Relaxed structures: P4mm BaTiO3(100) on F-43m GaAs(100)

2 cells of BaTiO3(100) on 2 of GaAs(100), with [01-1] along [001]; the film is strained by +0.5% and −1.1% in the plane and +0.5% along its normal. The learned potential PET-MAD placed the film on the substrate, for up to three pairs of terminations. DFT then relaxed up to 6 Å on each side of the interface, with the rest of the substrate held and the rest of the film rigid, and the same atoms of each slab alone.

The interface (16 As, 10 Ba, 16 Ga, 30 O and 10 Ti atoms), relaxed in r2SCAN+rVV10:
82
Lattice="3.9949 3.9949 0 -3.9949 3.9949 0 0 0 53.76" pbc="T T F"
Ga -3.994 3.994 6.575
As -0.006 2.286 6.67
As -0.003 5.702 6.67
Ga 1.994 1.995 8.178
Ga 1.993 5.991 8.177
As -2 3.992 9.625
As 1.999 3.991 9.624
Ga 0 0 11.033
Ga 0 3.995 11.033
As 0 1.998 12.445
As 0 5.992 12.445
Ga -1.997 1.997 13.857
Ga 1.998 1.998 13.857
As -1.998 3.995 15.27
As 1.997 3.995 15.27
Ga 0 0 16.682
Ga 0 3.995 16.682
As 0 1.998 18.095
As 0 5.992 18.095
Ga -1.997 1.997 19.507
Ga 1.998 1.998 19.507
As -1.998 3.995 20.919
As 1.997 3.995 20.919
Ga 0 3.999 22.322
Ga 0 7.988 22.342
As -0.001 2.015 23.735
As -0.001 5.98 23.745
Ga -1.992 2.019 25.161
Ga 1.99 2.019 25.161
As -2.257 4.013 26.592
As 2.255 4.013 26.592
Ga -0.002 4.035 27.299
O -0.003 3.919 29.165
Ti -2.114 3.727 29.349
Ti 2.119 3.728 29.349
O -1.987 5.954 29.316
O 1.988 5.953 29.317
O -0.001 7.88 29.421
Ba 0.011 1.865 31.241
O -1.981 3.893 31.281
O 1.958 3.893 31.282
Ba 0.01 5.786 31.252
Ti -1.926 3.778 33.283
Ti 2.075 3.779 33.281
O -0.052 3.878 33.285
O -2.017 5.913 33.275
O 1.975 5.912 33.275
O -0.05 7.878 33.257
Ba 0.028 1.835 35.261
O -2.02 3.882 35.261
O 1.975 3.882 35.261
Ba 0.028 5.83 35.261
Ti -1.919 3.774 37.261
Ti 2.075 3.774 37.261
O -0.055 3.902 37.26
O -2.02 5.919 37.26
O 1.975 5.919 37.26
O -0.055 7.897 37.26
Ba 0.028 1.835 39.258
O -2.02 3.882 39.258
O 1.975 3.882 39.258
Ba 0.028 5.83 39.258
Ti -1.919 3.774 41.258
Ti 2.075 3.774 41.258
O -0.055 3.902 41.257
O -2.02 5.919 41.257
O 1.975 5.919 41.257
O -0.055 7.897 41.257
Ba 0.024 1.838 43.228
O -2.018 3.881 43.234
O 1.977 3.881 43.234
Ba 0.024 5.833 43.228
Ti -1.956 3.813 45.284
Ti 2.039 3.813 45.284
O -0.028 3.87 45.271
O -2.008 5.888 45.271
O 1.987 5.888 45.271
O -0.028 7.865 45.271
Ba 0.022 1.839 47.138
Ba 0.021 5.834 47.138
O -2.018 3.88 47.181
O 1.977 3.88 47.181

The strained slab of P4mm BaTiO3(100) alone (10 Ba, 30 O and 10 Ti atoms), relaxed in r2SCAN+rVV10:
50
Lattice="3.9949 3.9949 0 -3.9949 3.9949 0 0 0 32" pbc="T T F"
O 1.937 1.973 7.056
O -0.107 3.924 7.056
O 3.887 3.924 7.057
O 1.938 5.969 7.056
Ti -1.915 3.782 7.172
Ti 2.079 3.781 7.172
Ba 0.018 1.846 8.968
O -2.024 3.891 9.049
O 1.97 3.89 9.049
Ba 0.019 5.842 8.967
O -0.058 3.889 11.047
O -2.022 5.92 11.047
O 1.973 5.92 11.046
O -0.058 7.884 11.046
Ti -1.916 3.781 11.061
Ti 2.079 3.78 11.061
Ba 0.027 1.839 13.031
O -2.021 3.886 13.031
O 1.974 3.886 13.031
Ba 0.027 5.834 13.031
Ti -1.921 3.779 15.031
Ti 2.074 3.779 15.031
O -0.056 3.906 15.03
O -2.021 5.923 15.03
O 1.974 5.923 15.03
O -0.056 7.901 15.03
Ba 0.027 1.839 17.029
O -2.021 3.886 17.029
O 1.974 3.886 17.029
Ba 0.027 5.834 17.029
Ti -1.921 3.779 19.029
Ti 2.074 3.779 19.029
O -0.056 3.906 19.027
O -2.021 5.923 19.028
O 1.974 5.923 19.028
O -0.056 7.901 19.027
Ba 0.023 1.843 20.998
O -2.019 3.885 21.004
O 1.976 3.885 21.004
Ba 0.022 5.838 20.998
O -0.029 3.874 23.041
O -2.009 5.892 23.041
O 1.986 5.892 23.041
O -0.029 7.869 23.041
Ti -1.957 3.817 23.055
Ti 2.038 3.817 23.055
Ba 0.02 1.843 24.909
Ba 0.02 5.838 24.909
O -2.019 3.885 24.951
O 1.976 3.885 24.951

The interface (16 As, 10 Ba, 16 Ga, 30 O and 10 Ti atoms), relaxed in r2SCAN+rVV10:
82
Lattice="3.9949 3.9949 0 -3.9949 3.9949 0 0 0 56" pbc="T T F"
Ga -3.994 3.994 7.538
As -0.006 2.286 7.633
As -0.003 5.702 7.633
Ga 1.994 1.995 9.14
Ga 1.993 5.991 9.14
As -2 3.992 10.588
As 1.999 3.991 10.587
Ga 0 0 11.995
Ga 0 3.995 11.995
As 0 1.998 13.408
As 0 5.992 13.408
Ga -1.997 1.997 14.82
Ga 1.998 1.998 14.82
As -1.998 3.995 16.233
As 1.997 3.995 16.233
Ga 0 0 17.645
Ga 0 3.995 17.645
As 0 1.998 19.058
As 0 5.992 19.058
Ga -1.997 1.997 20.47
Ga 1.998 1.998 20.47
As -1.998 3.995 21.883
As 1.997 3.995 21.883
Ga 0 0.001 23.298
Ga 0 3.995 23.29
As 0 2.004 24.702
As 0 5.987 24.701
Ga 1.999 1.998 26.113
Ga 1.997 5.992 26.113
As -2.238 3.996 27.586
As 2.235 3.995 27.591
Ga -0.004 3.989 28.374
O -0.003 3.977 30.277
Ba 1.981 1.992 30.488
Ba 1.974 5.997 30.485
O 0.022 7.944 30.646
O 0.01 1.992 32.445
Ti 3.933 4.028 32.419
O -1.939 3.968 32.469
Ti -0.05 4.016 32.55
O 1.993 3.969 32.466
O 0.01 5.913 32.45
Ba 1.967 2.005 34.486
O 0.006 3.968 34.46
Ba 1.968 5.998 34.485
O 0.02 7.951 34.535
O 0.033 1.929 36.483
O -1.944 3.959 36.484
O 2.051 3.959 36.484
Ti -0.094 4.059 36.484
Ti 3.901 4.059 36.484
O 0.033 5.924 36.483
Ba 1.961 2.012 38.482
O 0.014 3.959 38.482
Ba 1.961 6.007 38.482
O 0.014 7.954 38.482
O 0.033 1.929 40.481
O -1.944 3.959 40.481
O 2.051 3.959 40.481
Ti -0.094 4.059 40.482
Ti 3.901 4.059 40.482
O 0.033 5.924 40.481
Ba 1.961 2.012 42.479
O 0.014 3.959 42.479
Ba 1.961 6.007 42.479
O 0.014 7.954 42.479
Ti -0.094 4.061 44.447
Ti 3.901 4.061 44.447
O 0.02 1.924 44.463
O -1.941 3.957 44.463
O 2.054 3.957 44.463
O 0.02 5.919 44.463
Ba 1.965 2.008 46.535
O 0.018 3.956 46.456
Ba 1.965 6.003 46.535
O 0.018 7.951 46.456
Ti -0.093 4.066 48.339
Ti 3.902 4.066 48.339
O 0.05 1.879 48.461
O -1.898 3.925 48.462
O 2.097 3.925 48.462
O 0.05 5.874 48.461

The strained slab of P4mm BaTiO3(100) alone (10 Ba, 30 O and 10 Ti atoms), relaxed in r2SCAN+rVV10:
50
Lattice="3.9949 3.9949 0 -3.9949 3.9949 0 0 0 32" pbc="T T F"
O 0.011 3.967 7.045
O 0.011 7.962 7.045
Ba 1.967 2.002 7.09
Ba 1.967 5.998 7.09
Ti -0.055 4.022 8.945
Ti 3.94 4.022 8.946
O 0.004 1.961 8.962
O -1.976 3.973 8.962
O 2.019 3.973 8.962
O 0.004 5.956 8.962
Ba 1.967 2.006 11.002
O 0.011 3.964 10.988
Ba 1.967 6.001 11.002
O 0.011 7.959 10.988
O 0.033 1.93 12.972
O -1.944 3.961 12.972
O 2.051 3.961 12.972
Ti -0.094 4.061 12.973
Ti 3.901 4.061 12.973
O 0.033 5.925 12.972
Ba 1.961 2.013 14.971
O 0.014 3.96 14.97
Ba 1.961 6.008 14.971
O 0.014 7.955 14.97
O 0.033 1.93 16.969
O -1.944 3.961 16.97
O 2.051 3.961 16.97
Ti -0.094 4.061 16.97
Ti 3.901 4.061 16.97
O 0.033 5.925 16.969
Ba 1.961 2.013 18.968
O 0.014 3.96 18.968
Ba 1.961 6.008 18.968
O 0.014 7.955 18.968
Ti -0.094 4.063 20.936
Ti 3.901 4.063 20.936
O 0.019 1.925 20.952
O -1.941 3.958 20.952
O 2.054 3.958 20.952
O 0.02 5.92 20.952
O 0.018 3.958 22.945
O 0.018 7.953 22.945
Ba 1.964 2.009 23.024
Ba 1.964 6.004 23.024
Ti -0.093 4.067 24.828
Ti 3.902 4.067 24.828
O 0.05 1.881 24.95
O 0.05 5.876 24.95
O -1.898 3.926 24.95
O 2.097 3.926 24.95

The interface (16 As, 10 Ba, 16 Ga, 30 O and 10 Ti atoms), relaxed in r2SCAN+rVV10:
82
Lattice="3.9949 3.9949 0 -3.9949 3.9949 0 0 0 57.6" pbc="T T F"
As 0.002 5.972 6.807
Ga -1.498 5.989 8.593
Ga 1.494 5.989 8.599
As -1.999 3.994 9.919
As 1.998 3.991 9.92
Ga 0 0.022 11.352
Ga -0.001 3.974 11.351
As 0 1.998 12.767
As 0 5.992 12.767
Ga -1.997 1.997 14.179
Ga 1.998 1.998 14.179
As -1.998 3.995 15.592
As 1.997 3.995 15.592
Ga 0 0 17.004
Ga 0 3.995 17.004
As 0 1.998 18.417
As 0 5.992 18.417
Ga -1.997 1.997 19.829
Ga 1.998 1.998 19.829
As -1.998 3.995 21.242
As 1.997 3.995 21.242
Ga 0 0 22.654
Ga 0 3.995 22.654
As 0 1.999 24.076
As -0.001 5.993 24.052
Ga -1.978 5.995 25.476
Ga 1.977 5.995 25.475
As -2.006 3.999 26.907
As 2.003 4 26.906
Ga -0.001 0.535 28.238
Ga -0.001 3.519 28.22
As 0.006 2.049 30.028
O 0.04 3.593 32.903
Ba -1.988 5.603 32.893
Ba 1.99 5.603 32.892
O 0.038 7.565 32.905
O 0.035 1.572 34.806
O -1.947 3.581 34.814
Ti -0.025 3.629 34.777
O 2.048 3.582 34.814
O 0.033 5.564 34.821
Ti -0.025 7.626 34.771
Ba -1.998 5.61 36.831
Ba 1.998 5.61 36.831
O 0.042 3.572 36.858
O 0.042 7.571 36.859
O 0.063 1.54 38.817
O -1.915 3.57 38.818
O 2.08 3.57 38.818
Ti -0.064 3.671 38.818
O 0.063 5.535 38.817
Ti -0.064 7.666 38.818
O 0.043 3.57 40.816
Ba -2.004 5.618 40.816
Ba 1.991 5.618 40.816
O 0.043 7.565 40.816
O 0.063 1.54 42.815
O -1.915 3.57 42.815
O 2.08 3.57 42.815
Ti -0.064 3.671 42.816
O 0.063 5.535 42.815
Ti -0.064 7.666 42.816
O 0.043 3.57 44.813
Ba -2.004 5.618 44.814
Ba 1.991 5.618 44.814
O 0.043 7.565 44.813
O 0.049 1.535 46.797
O -1.912 3.568 46.797
O 2.083 3.568 46.797
Ti -0.064 3.673 46.781
O 0.049 5.53 46.797
Ti -0.064 7.668 46.781
O 0.047 3.568 48.791
O 0.047 7.563 48.791
Ba -2.001 5.614 48.87
Ba 1.994 5.614 48.87
Ti -0.063 3.677 50.673
Ti -0.063 7.672 50.673
O 0.079 1.49 50.795
O -1.868 3.536 50.796
O 2.127 3.536 50.796
O 0.079 5.485 50.795
